Relaxed structures from a DFT study of these cases:
- a 2-atom Al cluster on Si(111), with one CH3 on each top Si atom
- a single Al adatom on Si(111), with one CH3 on each top Si atom
- a 3-atom Al cluster on Si(111), with one CH3 on each top Si atom
- a 4-atom Al cluster on Si(111), with one CH3 on each top Si atom
- a 5-atom Al cluster on Si(111), with one CH3 on each top Si atom
- a 6-atom Al cluster on Si(111), with one CH3 on each top Si atom

They can include metastable forms and reference structures, such as a clean host or a free molecule. Learned potentials proposed many of the starting structures, and made any amorphous part.

A slab (Al3C9H36Si54, net moment 1 μB), relaxed in PBEsol with the first 27 atoms held:
102
Lattice="11.531 0 0 -5.7655 9.9861 0 0 0 29.4" pbc="T T F"
H 1.919 1.111 2
H 5.762 1.111 2
H 9.606 1.111 2
H -0.003 4.44 2
H 3.841 4.44 2
H 7.684 4.44 2
H -1.925 7.769 2
H 1.919 7.769 2
H 5.762 7.769 2
Si 1.919 1.111 3.496
Si 5.762 1.111 3.496
Si 9.606 1.111 3.496
Si -0.003 4.44 3.496
Si 3.841 4.44 3.496
Si 7.684 4.44 3.496
Si -1.925 7.769 3.496
Si 1.919 7.769 3.496
Si 5.762 7.769 3.496
Si 3.841 0.002 4.28
Si 7.684 0.002 4.28
Si 11.528 0.002 4.28
Si 1.919 3.33 4.28
Si 5.762 3.33 4.28
Si 9.606 3.33 4.28
Si -0.003 6.659 4.28
Si 3.841 6.659 4.28
Si 7.684 6.659 4.28
Si 3.841 0.002 6.625
Si 7.683 0.003 6.625
Si 11.528 0.002 6.625
Si 1.918 3.331 6.626
Si 5.762 3.329 6.625
Si 9.606 3.33 6.626
Si -0.003 6.659 6.625
Si 3.84 6.659 6.625
Si 7.685 6.659 6.625
Si -0.004 2.221 7.407
Si 3.84 2.22 7.407
Si 7.684 2.221 7.407
Si -1.925 5.55 7.407
Si 1.918 5.55 7.407
Si 5.762 5.548 7.403
Si -3.846 8.879 7.403
Si -0.003 8.878 7.408
Si 3.839 8.879 7.403
Si 5.761 5.546 9.748
Si -3.842 8.881 9.75
Si 3.836 8.881 9.749
Si -0.003 2.222 9.754
Si 3.84 2.22 9.755
Si 7.683 2.221 9.755
Si -1.924 5.55 9.754
Si 1.917 5.55 9.754
Si -0.002 8.878 9.756
Si 1.917 1.112 10.543
Si 5.762 1.111 10.544
Si 9.606 1.112 10.542
Si -0.003 4.441 10.544
Si 3.839 4.44 10.54
Si 7.684 4.441 10.541
Si -1.924 7.768 10.544
Si 1.919 7.768 10.546
Si 5.763 7.77 10.518
C 1.913 1.105 12.448
C 5.76 1.112 12.449
C 9.603 1.111 12.448
C -0.002 4.441 12.448
C 3.841 4.443 12.445
C 7.679 4.445 12.447
C -1.928 7.769 12.448
C 5.753 7.765 12.428
C 1.922 7.774 12.451
H 2.562 0.307 12.842
H 6.414 0.318 12.843
H 10.244 0.305 12.843
H 0.896 0.939 12.838
H 4.745 0.942 12.84
H 8.586 0.957 12.84
H 2.275 2.066 12.846
H 6.119 2.076 12.842
H 9.981 2.067 12.844
H 0.654 3.649 12.842
H 4.504 3.657 12.841
H 8.335 3.655 12.846
H -1.017 4.27 12.842
H 2.83 4.27 12.846
H 6.662 4.269 12.835
H 0.357 5.406 12.842
H 4.192 5.413 12.836
H 8.032 5.411 12.841
H -1.27 6.978 12.843
H 6.403 6.967 12.825
H -2.941 7.595 12.844
H 0.906 7.618 12.847
H 4.728 7.592 12.796
H -1.572 8.734 12.842
H 2.292 8.736 12.841
H 6.115 8.726 12.828
H 2.565 6.976 12.855
Al 5.559 5.85 15.671
Al 4.801 8.275 15.668
Al 4.842 6.956 17.794

A slab (Al3C9H36Si54, net moment 1 μB), relaxed in rev-vdW-DF2 with the first 27 atoms held:
102
Lattice="11.531 0 0 -5.7655 9.9861 0 0 0 29.4" pbc="T T F"
H 1.919 1.111 2
H 5.762 1.111 2
H 9.606 1.111 2
H -0.003 4.44 2
H 3.841 4.44 2
H 7.684 4.44 2
H -1.925 7.769 2
H 1.919 7.769 2
H 5.762 7.769 2
Si 1.919 1.111 3.496
Si 5.762 1.111 3.496
Si 9.606 1.111 3.496
Si -0.003 4.44 3.496
Si 3.841 4.44 3.496
Si 7.684 4.44 3.496
Si -1.925 7.769 3.496
Si 1.919 7.769 3.496
Si 5.762 7.769 3.496
Si 3.841 0.002 4.28
Si 7.684 0.002 4.28
Si 11.528 0.002 4.28
Si 1.919 3.33 4.28
Si 5.762 3.33 4.28
Si 9.606 3.33 4.28
Si -0.003 6.659 4.28
Si 3.841 6.659 4.28
Si 7.684 6.659 4.28
Si 3.842 0.002 6.635
Si 7.683 0.002 6.636
Si 11.528 0.002 6.636
Si 1.919 3.33 6.637
Si 5.762 3.328 6.635
Si 9.606 3.33 6.637
Si -0.003 6.659 6.636
Si 3.84 6.659 6.636
Si 7.685 6.658 6.636
Si -0.003 2.221 7.429
Si 3.84 2.22 7.43
Si 7.684 2.22 7.429
Si -1.924 5.549 7.429
Si 1.918 5.549 7.428
Si 5.763 5.547 7.423
Si -3.845 8.879 7.424
Si -0.003 8.878 7.431
Si 3.839 8.879 7.425
Si -0.002 2.221 9.787
Si 3.841 2.218 9.787
Si 7.684 2.22 9.787
Si -1.923 5.549 9.787
Si 1.918 5.549 9.785
Si 5.762 5.543 9.778
Si -3.84 8.88 9.78
Si -0.002 8.877 9.789
Si 3.836 8.88 9.78
Si 5.765 7.768 10.55
Si 1.918 1.11 10.583
Si 5.763 1.11 10.584
Si 9.607 1.111 10.58
Si -0.002 4.439 10.584
Si 3.839 4.438 10.576
Si 7.686 4.44 10.578
Si -1.924 7.767 10.584
Si 1.92 7.767 10.584
C 1.914 1.103 12.499
C 5.762 1.112 12.5
C 9.606 1.11 12.497
C 0 4.441 12.499
C 3.84 4.442 12.491
C 7.682 4.442 12.494
C -1.929 7.767 12.499
C 1.923 7.771 12.499
C 5.76 7.764 12.467
H 4.737 7.607 12.843
H 2.546 0.295 12.893
H 6.399 0.308 12.896
H 10.234 0.298 12.89
H 0.897 0.957 12.89
H 4.747 0.963 12.894
H 8.589 0.971 12.891
H 2.294 2.054 12.898
H 6.139 2.067 12.894
H 9.996 2.058 12.893
H 0.638 3.638 12.894
H 4.488 3.647 12.888
H 8.322 3.643 12.894
H -1.015 4.291 12.894
H 2.829 4.285 12.892
H 6.665 4.286 12.884
H 0.377 5.395 12.893
H 4.206 5.402 12.881
H 8.053 5.399 12.889
H -1.29 6.966 12.896
H 2.552 6.964 12.901
H 6.398 6.959 12.862
H -2.943 7.615 12.895
H 0.908 7.633 12.896
H -1.555 8.722 12.895
H 2.309 8.724 12.89
H 6.135 8.718 12.867
Al 5.628 5.902 15.845
Al 4.858 8.349 15.837
Al 4.857 7.01 17.981

A slab (Al4C9H36Si54), relaxed in r2SCAN+rVV10 with the first 27 atoms held:
103
Lattice="11.531 0 0 -5.7655 9.9861 0 0 0 29.4" pbc="T T F"
H 1.919 1.111 2
H 5.762 1.111 2
H 9.606 1.111 2
H -0.003 4.44 2
H 3.841 4.44 2
H 7.684 4.44 2
H -1.925 7.769 2
H 1.919 7.769 2
H 5.762 7.769 2
Si 1.919 1.111 3.496
Si 5.762 1.111 3.496
Si 9.606 1.111 3.496
Si -0.003 4.44 3.496
Si 3.841 4.44 3.496
Si 7.684 4.44 3.496
Si -1.925 7.769 3.496
Si 1.919 7.769 3.496
Si 5.762 7.769 3.496
Si 3.841 0.002 4.28
Si 7.684 0.002 4.28
Si 11.528 0.002 4.28
Si 1.919 3.33 4.28
Si 5.762 3.33 4.28
Si 9.606 3.33 4.28
Si -0.003 6.659 4.28
Si 3.841 6.659 4.28
Si 7.684 6.659 4.28
Si 7.681 0.004 6.633
Si 11.525 0.003 6.633
Si 1.913 3.331 6.633
Si 5.76 3.331 6.633
Si 9.602 3.333 6.633
Si -3.847 6.663 6.631
Si -0.008 6.663 6.633
Si 3.838 6.664 6.633
Si -1.928 9.985 6.631
Si -0.01 2.223 7.426
Si 3.834 2.22 7.416
Si 7.679 2.224 7.428
Si -1.93 5.553 7.426
Si 1.913 5.555 7.418
Si 5.76 5.554 7.417
Si -3.853 8.882 7.427
Si -0.008 8.882 7.43
Si 3.835 8.883 7.426
Si -0.012 2.226 9.779
Si 3.832 2.202 9.768
Si 7.68 2.228 9.781
Si -1.931 5.559 9.778
Si 1.898 5.566 9.771
Si 5.776 5.566 9.769
Si -3.85 8.884 9.78
Si -0.009 8.883 9.785
Si 3.834 8.888 9.779
Si 3.835 4.442 10.49
Si 1.902 1.116 10.584
Si 5.759 1.118 10.582
Si 9.597 1.119 10.583
Si -0.016 4.444 10.575
Si 7.681 4.446 10.583
Si -1.933 7.776 10.584
Si 1.913 7.78 10.584
Si 5.752 7.782 10.577
C 3.831 4.423 12.431
C 1.89 1.105 12.487
C 5.736 1.133 12.487
C 9.59 1.115 12.487
C -0.013 4.449 12.477
C 7.681 4.451 12.486
C -1.944 7.772 12.487
C 1.897 7.782 12.487
C 5.74 7.761 12.48
H 2.79 4.281 12.742
H 4.241 5.392 12.747
H 4.47 3.596 12.757
H 2.508 0.296 12.88
H 6.33 0.311 12.893
H 10.183 0.288 12.88
H 0.876 0.965 12.866
H 4.72 1.027 12.872
H 8.575 1.012 12.874
H 2.263 2.042 12.909
H 10.006 2.044 12.883
H 6.152 2.063 12.881
H 0.583 3.628 12.881
H 8.279 3.627 12.879
H -1.025 4.345 12.873
H 6.674 4.353 12.899
H 0.403 5.378 12.872
H 8.098 5.381 12.875
H 6.335 6.934 12.874
H -1.332 6.959 12.882
H 2.501 6.974 12.906
H -2.957 7.647 12.874
H 0.882 7.662 12.871
H 4.727 7.653 12.874
H -1.549 8.71 12.883
H 2.293 8.72 12.88
H 6.152 8.687 12.887
Al 3.726 4.643 14.865
Al 1.622 4.148 16.166
Al 5.471 5.935 16.158
Al 3.419 5.325 17.474

A slab (Al4C9H36Si54), relaxed in r2SCAN+rVV10 with the first 27 atoms held:
103
Lattice="11.531 0 0 -5.7655 9.9861 0 0 0 29.4" pbc="T T F"
H 1.919 1.111 2
H 5.762 1.111 2
H 9.606 1.111 2
H -0.003 4.44 2
H 3.841 4.44 2
H 7.684 4.44 2
H -1.925 7.769 2
H 1.919 7.769 2
H 5.762 7.769 2
Si 1.919 1.111 3.496
Si 5.762 1.111 3.496
Si 9.606 1.111 3.496
Si -0.003 4.44 3.496
Si 3.841 4.44 3.496
Si 7.684 4.44 3.496
Si -1.925 7.769 3.496
Si 1.919 7.769 3.496
Si 5.762 7.769 3.496
Si 3.841 0.002 4.28
Si 7.684 0.002 4.28
Si 11.528 0.002 4.28
Si 1.919 3.33 4.28
Si 5.762 3.33 4.28
Si 9.606 3.33 4.28
Si -0.003 6.659 4.28
Si 3.841 6.659 4.28
Si 7.684 6.659 4.28
Si 3.836 0.002 6.633
Si 7.683 0.002 6.633
Si 11.525 0.003 6.633
Si -1.923 3.332 6.632
Si 1.914 3.334 6.632
Si 5.761 3.334 6.633
Si -0.005 6.657 6.632
Si 3.838 6.661 6.633
Si 7.682 6.66 6.633
Si -0.005 2.223 7.428
Si 3.835 2.225 7.418
Si 7.682 2.223 7.42
Si -1.929 5.551 7.424
Si 1.915 5.552 7.428
Si 5.758 5.554 7.426
Si -3.853 8.88 7.426
Si -0.008 8.878 7.418
Si 3.837 8.88 7.426
Si -0.005 2.228 9.782
Si 3.819 2.238 9.771
Si 7.697 2.236 9.773
Si -1.926 5.552 9.775
Si 1.913 5.555 9.782
Si 5.758 5.558 9.778
Si -3.854 8.881 9.779
Si -0.01 8.864 9.771
Si 3.838 8.884 9.778
Si 5.754 1.119 10.499
Si 1.911 1.111 10.582
Si 9.606 1.114 10.58
Si -0.009 4.446 10.583
Si 3.836 4.453 10.581
Si 7.677 4.453 10.576
Si -1.939 7.769 10.578
Si 1.917 7.775 10.579
Si 5.754 7.775 10.582
C 5.739 1.111 12.441
C 1.924 1.11 12.487
C 9.614 1.116 12.482
C -0.019 4.444 12.487
C 3.826 4.448 12.486
C 7.669 4.435 12.478
C -1.95 7.748 12.48
C 1.895 7.778 12.481
C 5.744 7.769 12.486
H 6.377 0.263 12.73
H 4.71 0.961 12.776
H 6.147 2.07 12.776
H 2.526 0.288 12.879
H 10.225 0.301 12.873
H 0.915 0.998 12.885
H 8.612 0.998 12.9
H 2.332 2.044 12.879
H 10.016 2.053 12.872
H 0.59 3.628 12.881
H 4.443 3.644 12.891
H 8.268 3.61 12.87
H -1.032 4.321 12.874
H 2.814 4.319 12.872
H 6.658 4.321 12.874
H 0.379 5.38 12.883
H 4.215 5.389 12.88
H 8.078 5.363 12.883
H -1.353 6.92 12.866
H 2.481 6.949 12.884
H 6.334 6.94 12.878
H -2.966 7.634 12.863
H 0.878 7.681 12.867
H 4.728 7.67 12.872
H -1.54 8.665 12.909
H 2.312 8.701 12.891
H 6.162 8.696 12.883
Al 6.116 0.89 14.88
Al 7.663 2.466 16.105
Al -0.088 8.709 16.094
Al 7.056 0.388 17.378

A slab (Al4C9H36Si54, net moment 2 μB), relaxed in r2SCAN+rVV10 with the first 27 atoms held:
103
Lattice="11.531 0 0 -5.7655 9.9861 0 0 0 29.4" pbc="T T F"
H 1.919 1.111 2
H 5.762 1.111 2
H 9.606 1.111 2
H -0.003 4.44 2
H 3.841 4.44 2
H 7.684 4.44 2
H -1.925 7.769 2
H 1.919 7.769 2
H 5.762 7.769 2
Si 1.919 1.111 3.496
Si 5.762 1.111 3.496
Si 9.606 1.111 3.496
Si -0.003 4.44 3.496
Si 3.841 4.44 3.496
Si 7.684 4.44 3.496
Si -1.925 7.769 3.496
Si 1.919 7.769 3.496
Si 5.762 7.769 3.496
Si 3.841 0.002 4.28
Si 7.684 0.002 4.28
Si 11.528 0.002 4.28
Si 1.919 3.33 4.28
Si 5.762 3.33 4.28
Si 9.606 3.33 4.28
Si -0.003 6.659 4.28
Si 3.841 6.659 4.28
Si 7.684 6.659 4.28
Si 3.841 0.002 6.627
Si 7.683 0.003 6.628
Si 11.528 0.003 6.629
Si 1.918 3.33 6.629
Si 5.762 3.33 6.628
Si 9.605 3.33 6.63
Si -0.005 6.66 6.629
Si 3.84 6.66 6.628
Si 7.684 6.659 6.628
Si -0.004 2.221 7.415
Si 3.84 2.22 7.411
Si 7.683 2.221 7.414
Si -1.926 5.55 7.414
Si 1.917 5.55 7.41
Si 5.762 5.549 7.409
Si -3.846 8.879 7.41
Si -0.004 8.879 7.413
Si 3.839 8.88 7.41
Si -0.004 2.222 9.766
Si 3.839 2.22 9.76
Si 7.684 2.221 9.765
Si 1.917 5.549 9.759
Si -1.925 5.551 9.765
Si 5.761 5.55 9.757
Si -3.845 8.881 9.758
Si -0.005 8.88 9.764
Si 3.84 8.881 9.758
Si 3.839 4.44 10.542
Si 1.918 7.769 10.544
Si 5.763 7.771 10.538
Si 1.918 1.112 10.553
Si 5.76 1.113 10.554
Si 9.605 1.111 10.555
Si -0.004 4.441 10.555
Si 7.682 4.442 10.55
Si -1.927 7.77 10.554
C 3.833 4.438 12.446
C 5.764 7.773 12.441
C 1.916 1.108 12.459
C 5.757 1.114 12.46
C 9.6 1.108 12.462
C -0.003 4.441 12.461
C 7.67 4.446 12.459
C -1.927 7.769 12.461
C 1.922 7.772 12.452
H 2.53 0.295 12.849
H 0.904 0.98 12.848
H 4.746 0.983 12.849
H 8.584 1 12.849
H 4.442 3.623 12.842
H 2.82 4.315 12.834
H 6.651 4.328 12.836
H 4.228 5.373 12.847
H 8.066 5.385 12.85
H 2.547 6.968 12.844
H 6.387 6.969 12.836
H 0.912 7.639 12.846
H 4.758 7.629 12.839
H 2.313 8.717 12.835
H 6.148 8.717 12.834
H 6.376 0.305 12.853
H 10.198 0.284 12.857
H 2.311 2.046 12.853
H 10.011 2.04 12.856
H 6.147 2.055 12.851
H 0.61 3.627 12.853
H 8.275 3.63 12.859
H -1.015 4.317 12.852
H 0.396 5.378 12.854
H -1.32 6.95 12.85
H -2.939 7.652 12.852
H -1.522 8.703 12.853
Al 6.099 5.157 16.08
Al 2.723 7.685 16.103
Al 3.565 5.29 16.247
Al 5.259 7.553 16.232

A slab (Al4C9H36Si54, net moment 2 μB), relaxed in r2SCAN+rVV10 with the first 27 atoms held:
103
Lattice="11.531 0 0 -5.7655 9.9861 0 0 0 29.4" pbc="T T F"
H 1.919 1.111 2
H 5.762 1.111 2
H 9.606 1.111 2
H -0.003 4.44 2
H 3.841 4.44 2
H 7.684 4.44 2
H -1.925 7.769 2
H 1.919 7.769 2
H 5.762 7.769 2
Si 1.919 1.111 3.496
Si 5.762 1.111 3.496
Si 9.606 1.111 3.496
Si -0.003 4.44 3.496
Si 3.841 4.44 3.496
Si 7.684 4.44 3.496
Si -1.925 7.769 3.496
Si 1.919 7.769 3.496
Si 5.762 7.769 3.496
Si 3.841 0.002 4.28
Si 7.684 0.002 4.28
Si 11.528 0.002 4.28
Si 1.919 3.33 4.28
Si 5.762 3.33 4.28
Si 9.606 3.33 4.28
Si -0.003 6.659 4.28
Si 3.841 6.659 4.28
Si 7.684 6.659 4.28
Si 3.84 0.001 6.627
Si 7.683 0.003 6.629
Si 11.528 0.003 6.629
Si 1.918 3.33 6.628
Si 5.762 3.33 6.629
Si 9.606 3.33 6.63
Si -0.004 6.66 6.628
Si 3.841 6.66 6.628
Si 7.685 6.659 6.629
Si -0.004 2.221 7.414
Si 3.84 2.219 7.41
Si 7.684 2.221 7.415
Si -1.925 5.55 7.414
Si 1.917 5.55 7.409
Si 5.763 5.55 7.41
Si -3.847 8.879 7.413
Si -0.005 8.879 7.411
Si 3.84 8.88 7.41
Si -0.004 2.221 9.765
Si 3.84 2.219 9.759
Si 7.683 2.222 9.766
Si 5.763 5.549 9.758
Si -1.926 5.55 9.765
Si 1.918 5.55 9.756
Si -3.846 8.88 9.763
Si -0.005 8.88 9.76
Si 3.839 8.881 9.759
Si 3.84 4.438 10.539
Si 1.917 7.77 10.542
Si 5.761 7.769 10.543
Si 1.918 1.113 10.554
Si 5.761 1.112 10.553
Si 9.604 1.112 10.555
Si -0.003 4.442 10.551
Si 7.682 4.441 10.555
Si -1.925 7.77 10.553
C 3.836 4.433 12.441
C 1.916 7.775 12.445
C 1.916 1.11 12.461
C 5.758 1.112 12.458
C 9.603 1.112 12.461
C 0.005 4.448 12.46
C 7.679 4.446 12.462
C -1.922 7.769 12.46
C 5.758 7.765 12.451
H 0.903 0.99 12.849
H 4.748 0.972 12.848
H 6.14 2.057 12.85
H 0.603 3.621 12.849
H 4.463 3.631 12.835
H 2.827 4.29 12.832
H 0.431 5.379 12.84
H 4.207 5.378 12.843
H -1.3 6.962 12.849
H 2.529 6.965 12.846
H 6.386 6.96 12.838
H 4.748 7.617 12.839
H 0.906 7.653 12.84
H 2.316 8.713 12.835
H 6.137 8.711 12.844
H 2.524 0.293 12.851
H 6.383 0.309 12.851
H 10.221 0.303 12.855
H 8.592 0.98 12.851
H 2.318 2.046 12.855
H 9.992 2.054 12.851
H 8.289 3.632 12.856
H 6.666 4.328 12.853
H -1.006 4.351 12.859
H 8.08 5.384 12.85
H -2.932 7.633 12.851
H -1.534 8.71 12.851
Al 1.535 5.311 16.082
Al 5.216 7.37 16.096
Al 4.066 5.106 16.238
Al 2.686 7.573 16.246

A slab (Al4C9H36Si54, net moment 2 μB), relaxed in r2SCAN+rVV10 with the first 27 atoms held:
103
Lattice="11.531 0 0 -5.7655 9.9861 0 0 0 29.4" pbc="T T F"
H 1.919 1.111 2
H 5.762 1.111 2
H 9.606 1.111 2
H -0.003 4.44 2
H 3.841 4.44 2
H 7.684 4.44 2
H -1.925 7.769 2
H 1.919 7.769 2
H 5.762 7.769 2
Si 1.919 1.111 3.496
Si 5.762 1.111 3.496
Si 9.606 1.111 3.496
Si -0.003 4.44 3.496
Si 3.841 4.44 3.496
Si 7.684 4.44 3.496
Si -1.925 7.769 3.496
Si 1.919 7.769 3.496
Si 5.762 7.769 3.496
Si 3.841 0.002 4.28
Si 7.684 0.002 4.28
Si 11.528 0.002 4.28
Si 1.919 3.33 4.28
Si 5.762 3.33 4.28
Si 9.606 3.33 4.28
Si -0.003 6.659 4.28
Si 3.841 6.659 4.28
Si 7.684 6.659 4.28
Si -0.002 0.002 6.627
Si 3.841 0.003 6.628
Si 7.684 0.002 6.627
Si 1.92 3.33 6.628
Si 5.761 3.329 6.627
Si 9.606 3.33 6.629
Si -0.003 6.659 6.629
Si 3.841 6.658 6.627
Si 7.685 6.658 6.628
Si -0.002 2.221 7.411
Si 3.84 2.221 7.416
Si 7.683 2.221 7.411
Si -1.925 5.549 7.414
Si 1.919 5.549 7.412
Si 5.762 5.547 7.409
Si -3.845 8.879 7.41
Si -0.003 8.879 7.412
Si 3.84 8.878 7.407
Si -0.002 2.221 9.76
Si 3.841 2.221 9.769
Si 7.683 2.221 9.759
Si -1.924 5.548 9.764
Si 1.919 5.546 9.763
Si 5.763 5.547 9.757
Si -3.845 8.877 9.758
Si -0.005 8.879 9.762
Si 3.843 8.877 9.754
Si 9.605 1.111 10.54
Si 1.92 7.768 10.542
Si 5.764 7.765 10.539
Si 1.917 1.108 10.552
Si 5.764 1.111 10.556
Si -0.003 4.438 10.554
Si 3.842 4.442 10.556
Si 7.684 4.439 10.552
Si -1.926 7.767 10.552
C 9.605 1.113 12.444
C 5.763 7.761 12.439
C 1.91 1.101 12.46
C 5.766 1.113 12.463
C 0.001 4.436 12.461
C 3.842 4.448 12.464
C 7.682 4.441 12.459
C -1.926 7.77 12.459
C 1.925 7.777 12.451
H 1.296 0.282 12.843
H 8.996 0.297 12.839
H 10.615 0.985 12.838
H 9.206 2.05 12.837
H 1.014 4.314 12.849
H 7.276 5.376 12.848
H 5.159 6.94 12.832
H -0.916 7.632 12.849
H 6.774 7.648 12.835
H 2.942 7.683 12.837
H -2.311 8.715 12.848
H 1.506 8.712 12.831
H 5.352 8.688 12.843
H 5.164 0.291 12.856
H 2.92 0.978 12.855
H 6.779 1.004 12.856
H 1.506 2.035 12.855
H 5.355 2.046 12.851
H -0.609 3.621 12.853
H 3.256 3.615 12.857
H 7.074 3.623 12.85
H 8.694 4.325 12.851
H 4.857 4.359 12.856
H -0.399 5.373 12.853
H 3.413 5.373 12.855
H -2.55 6.966 12.851
H 1.332 6.952 12.851
Al 2.502 8.471 16.005
Al 9.897 0.435 16.145
Al -4.974 9.656 16.169
Al 4.912 7.722 16.318

A slab (Al4C9H36Si54), relaxed in r2SCAN+rVV10 with the first 27 atoms held:
103
Lattice="11.531 0 0 -5.7655 9.9861 0 0 0 29.4" pbc="T T F"
H 1.919 1.111 2
H 5.762 1.111 2
H 9.606 1.111 2
H -0.003 4.44 2
H 3.841 4.44 2
H 7.684 4.44 2
H -1.925 7.769 2
H 1.919 7.769 2
H 5.762 7.769 2
Si 1.919 1.111 3.496
Si 5.762 1.111 3.496
Si 9.606 1.111 3.496
Si -0.003 4.44 3.496
Si 3.841 4.44 3.496
Si 7.684 4.44 3.496
Si -1.925 7.769 3.496
Si 1.919 7.769 3.496
Si 5.762 7.769 3.496
Si 3.841 0.002 4.28
Si 7.684 0.002 4.28
Si 11.528 0.002 4.28
Si 1.919 3.33 4.28
Si 5.762 3.33 4.28
Si 9.606 3.33 4.28
Si -0.003 6.659 4.28
Si 3.841 6.659 4.28
Si 7.684 6.659 4.28
Si 7.684 0.002 6.63
Si 11.528 0.002 6.629
Si 1.917 3.33 6.628
Si 5.764 3.328 6.628
Si 9.606 3.331 6.629
Si -3.843 6.661 6.627
Si -0.005 6.662 6.627
Si 3.842 6.661 6.628
Si -1.925 9.983 6.627
Si -0.004 2.22 7.415
Si 3.84 2.216 7.402
Si 7.686 2.22 7.415
Si -1.923 5.549 7.415
Si 1.917 5.552 7.404
Si 5.766 5.55 7.403
Si -3.848 8.878 7.416
Si -0.002 8.88 7.417
Si 3.841 8.879 7.415
Si 3.838 2.203 9.75
Si -0.005 2.22 9.765
Si 7.685 2.22 9.765
Si -1.925 5.551 9.765
Si 1.903 5.56 9.752
Si 5.778 5.558 9.75
Si -3.847 8.877 9.767
Si -0.005 8.879 9.769
Si 3.84 8.88 9.765
Si 3.84 4.439 10.469
Si 1.914 1.11 10.559
Si 5.764 1.114 10.559
Si 9.606 1.111 10.56
Si -0.005 4.438 10.557
Si 7.688 4.438 10.558
Si -1.926 7.769 10.561
Si 1.919 7.773 10.56
Si 5.76 7.771 10.558
C 3.843 4.428 12.403
C 1.913 1.101 12.463
C 5.754 1.131 12.465
C 9.609 1.11 12.464
C 0.014 4.442 12.462
C 7.7 4.445 12.462
C 5.757 7.748 12.462
C -1.925 7.769 12.465
C 1.915 7.772 12.464
H 4.48 3.599 12.73
H 2.813 4.287 12.744
H 4.248 5.385 12.748
H 8.123 5.375 12.846
H 6.353 6.919 12.85
H 2.533 0.29 12.851
H 6.348 0.309 12.867
H 10.204 0.282 12.854
H 0.903 0.961 12.85
H 4.741 1.032 12.858
H 8.597 1.009 12.86
H 2.294 2.036 12.878
H 10.03 2.037 12.856
H 6.176 2.061 12.853
H 0.621 3.625 12.856
H 8.301 3.621 12.85
H -0.994 4.328 12.866
H 6.697 4.347 12.883
H 0.424 5.376 12.852
H -1.316 6.953 12.857
H 2.522 6.961 12.872
H 4.745 7.64 12.859
H -2.936 7.652 12.86
H 0.904 7.654 12.857
H -1.52 8.705 12.856
H 2.317 8.709 12.855
H 6.172 8.673 12.867
Al 3.861 4.426 14.995
Al 5.641 5.638 16.302
Al 1.838 3.795 16.355
Al 3.661 4.92 17.712

A slab (Al4C9H36Si54, net moment 1.9 μB), relaxed in PBEsol with the first 27 atoms held:
103
Lattice="11.531 0 0 -5.7655 9.9861 0 0 0 29.4" pbc="T T F"
H 1.919 1.111 2
H 5.762 1.111 2
H 9.606 1.111 2
H -0.003 4.44 2
H 3.841 4.44 2
H 7.684 4.44 2
H -1.925 7.769 2
H 1.919 7.769 2
H 5.762 7.769 2
Si 1.919 1.111 3.496
Si 5.762 1.111 3.496
Si 9.606 1.111 3.496
Si -0.003 4.44 3.496
Si 3.841 4.44 3.496
Si 7.684 4.44 3.496
Si -1.925 7.769 3.496
Si 1.919 7.769 3.496
Si 5.762 7.769 3.496
Si 3.841 0.002 4.28
Si 7.684 0.002 4.28
Si 11.528 0.002 4.28
Si 1.919 3.33 4.28
Si 5.762 3.33 4.28
Si 9.606 3.33 4.28
Si -0.003 6.659 4.28
Si 3.841 6.659 4.28
Si 7.684 6.659 4.28
Si 3.841 0.002 6.624
Si 7.683 0.003 6.625
Si 11.528 0.003 6.625
Si 1.918 3.33 6.626
Si 5.762 3.33 6.625
Si 9.605 3.33 6.626
Si -0.005 6.66 6.625
Si 3.84 6.66 6.625
Si 7.684 6.659 6.625
Si -0.004 2.221 7.409
Si 3.84 2.22 7.405
Si 7.683 2.221 7.408
Si -1.926 5.55 7.408
Si 1.917 5.55 7.404
Si 5.762 5.549 7.403
Si -3.846 8.879 7.404
Si -0.004 8.879 7.407
Si 3.839 8.88 7.403
Si 5.761 5.55 9.748
Si -3.845 8.881 9.75
Si 3.84 8.881 9.749
Si -0.004 2.222 9.757
Si 3.839 2.22 9.752
Si 7.684 2.221 9.757
Si 1.917 5.549 9.751
Si -1.925 5.551 9.757
Si -0.005 8.88 9.755
Si 1.918 1.112 10.543
Si 5.76 1.113 10.543
Si 9.605 1.111 10.545
Si -0.004 4.441 10.545
Si 3.839 4.44 10.532
Si 7.682 4.442 10.54
Si -1.927 7.77 10.544
Si 1.918 7.769 10.534
Si 5.763 7.771 10.528
C 1.916 1.108 12.448
C 5.757 1.114 12.45
C 3.833 4.438 12.435
C 7.67 4.446 12.448
C 1.922 7.772 12.441
C 5.764 7.773 12.43
C 9.6 1.108 12.452
C -0.003 4.441 12.451
C -1.927 7.769 12.45
H 2.568 0.311 12.84
H 6.414 0.321 12.844
H 10.235 0.301 12.848
H 0.899 0.939 12.839
H 4.741 0.942 12.84
H 8.58 0.959 12.84
H 2.278 2.071 12.844
H 6.114 2.08 12.843
H 9.978 2.064 12.847
H 0.647 3.643 12.844
H 4.48 3.64 12.833
H -1.02 4.276 12.843
H 2.815 4.274 12.825
H 6.646 4.287 12.827
H 0.363 5.402 12.845
H 4.195 5.398 12.838
H 8.033 5.409 12.841
H -1.282 6.966 12.841
H 2.585 6.984 12.835
H 6.425 6.985 12.827
H -2.944 7.611 12.843
H 0.907 7.598 12.837
H 4.754 7.588 12.83
H -1.555 8.728 12.844
H 2.28 8.742 12.826
H 6.115 8.741 12.825
H 8.313 3.647 12.85
Al 6.099 5.157 16.07
Al 2.723 7.685 16.094
Al 3.565 5.29 16.238
Al 5.259 7.553 16.223
